Relaxed surfaces of Al2Zn3Te6 (P1)

Miller indices refer to the conventional cell with roughly a = 7.4 Å, b = 6.0 Å, c = 8.5 Å, alpha = 90.0°, beta = 107.6°, gamma = 66.1°. A slab's termination, or an adsorbate's site, needn't be the most stable one. Unless it was free, the lattice is the bulk crystal's, which may come from another functional.

A (10-1) slab (4 Al, 12 Te and 6 Zn atoms), relaxed in r2SCAN+rVV10 with the first 8 atoms held:
22
Lattice="5.9583 0 0 2.9658 9.0075 0 0 0 26.3426" pbc="T T F"
Te 1.435 1.508 11.636
Te 4.498 4.623 11.777
Te 7.304 7.391 11.754
Zn 2.837 3.118 13.184
Zn 8.882 8.92 13.159
Te 7.273 4.647 14.615
Te 4.533 7.449 14.586
Te 4.405 1.538 14.691
Te 4.437 1.577 8.442
Zn 5.881 6.045 8.486
Te 4.146 7.761 8.54
Te 1.649 4.293 8.601
Zn 3.123 0.08 10.086
Al 5.761 2.942 10.123
Al 2.944 6.055 10.204
Al 2.8 0.068 16.243
Al 6.023 3.005 16.245
Zn 2.934 6.052 16.154
Te 4.218 4.269 17.799
Zn 5.905 6.039 17.844
Te 7.579 7.82 17.795
Te 1.427 1.532 17.864

A (10-1) slab (4 Al, 12 Te and 6 Zn atoms), relaxed in r2SCAN+rVV10 with the first 8 atoms held:
22
Lattice="5.9583 0 0 2.9658 9.0075 0 0 0 26.508" pbc="T T F"
Zn 5.995 8.949 11.64
Al 5.773 3.005 11.709
Al 2.985 6.092 11.742
Te 1.435 1.508 13.184
Te 4.498 4.623 13.324
Te 7.304 7.391 13.301
Zn 2.837 3.118 14.731
Zn 8.882 8.92 14.707
Te 4.391 4.51 6.853
Zn 3.404 3.348 8.816
Zn 5.375 5.694 8.803
Te 4.555 1.406 10.063
Te 4.293 7.64 10.086
Te 7.38 4.532 10.191
Te 4.589 7.455 16.104
Te 7.323 4.628 16.245
Te 4.462 1.594 16.271
Al 2.428 0.433 17.482
Zn 3.417 5.53 17.563
Al 6.049 3.149 18.039
Te 1.348 1.399 19.503
Te 4.655 4.64 19.55

A (001) slab (4 Al, 12 Te and 6 Zn atoms), relaxed in r2SCAN+rVV10 with the first 10 atoms held:
22
Lattice="5.9583 0 0 2.9794 6.7484 0 0 0 29.7803" pbc="T T F"
Te 4.418 3.343 11.745
Al 2.807 5.379 12.432
Te 1.448 0.616 13.123
Zn 5.929 2.687 13.88
Te 7.538 4.617 14.57
Zn 6.022 6.671 15.21
Te 4.351 2.102 15.873
Te 4.32 5.881 17.07
Al 5.991 1.277 17.728
Te 1.546 3.346 18.346
Te 4.839 4.899 7.46
Zn 2.972 3.531 8.195
Te 1.278 1.891 8.964
Al 5.923 4.092 9.666
Te 7.524 6.109 10.226
Zn 2.831 1.261 11.022
Zn 5.785 5.19 19.164
Te 4.38 0.594 19.743
Al 2.82 2.686 20.595
Te 4.52 4.538 21.344
Zn 0.441 0.111 21.379
Te 1.583 1.935 22.665

A (100) slab (4 Al, 12 Te and 6 Zn atoms), relaxed in r2SCAN+rVV10 with the first 7 atoms held:
22
Lattice="5.9583 0 0 -0.0131 8.541 0 0 0 25.0512" pbc="T T F"
Te 4.546 2.004 11.509
Al 5.773 4.274 11.537
Te 4.498 6.561 11.529
Te 1.328 0.048 13.514
Te 1.435 4.263 13.638
Zn 2.837 6.496 13.589
Zn 3.03 2.064 13.659
Te 4.317 2.076 6.975
Te 4.246 6.421 7.101
Zn 5.46 4.228 7.712
Zn 5.612 0.012 7.837
Zn 3.118 2.03 9.338
Te 1.467 4.232 9.395
Al 2.959 6.46 9.404
Te 1.447 0.008 9.634
Te 4.438 6.445 15.718
Al 0.037 0.166 15.801
Te 4.306 2.147 15.941
Zn -0.004 4.162 15.949
Al 2.344 6.442 17.371
Te 1.351 0.111 18.017
Te 1.553 4.182 17.998

A (-111) slab (6 Al, 18 Te and 9 Zn atoms), relaxed in r2SCAN+rVV10 with the first 14 atoms held:
33
Lattice="9.4916 0 0 3.8435 9.6707 0 0 0 24.5749" pbc="T T F"
Te 3.926 5.073 10.366
Te 12.467 9.219 10.67
Zn 11.513 6.796 10.813
Te 7.448 3.716 11.418
Zn 6.733 1.174 11.496
Te 6.596 7.552 11.978
Te 1.882 2.146 12.58
Al 4.726 9.302 12.604
Zn 9.38 3.862 13.137
Te 10.466 6.264 13.193
Al 8.534 8.018 13.676
Te 5.805 0.664 13.905
Te 4.854 4.81 14.209
Zn 3.9 2.386 14.352
Te 6.984 4.101 7.099
Te 5.594 8.182 7.679
Zn 5.868 2.259 8.239
Te 0.968 2.4 8.309
Zn 5.3 5.793 8.267
Te 9.663 6.628 8.942
Al 8.789 4.177 9.142
Zn 7.459 7.943 9.352
Te 4.61 0.861 9.829
Al 2.736 2.785 10.077
Te 3.629 9 14.978
Zn 2.923 6.445 15.101
Te 8.486 3.13 15.644
Al 6.933 5.203 15.564
Zn 5.91 9.253 16.014
Te 7.845 7.507 16.265
Al 10.8 3.809 16.673
Te 2.99 1.858 16.844
Te 11.534 6.011 17.52
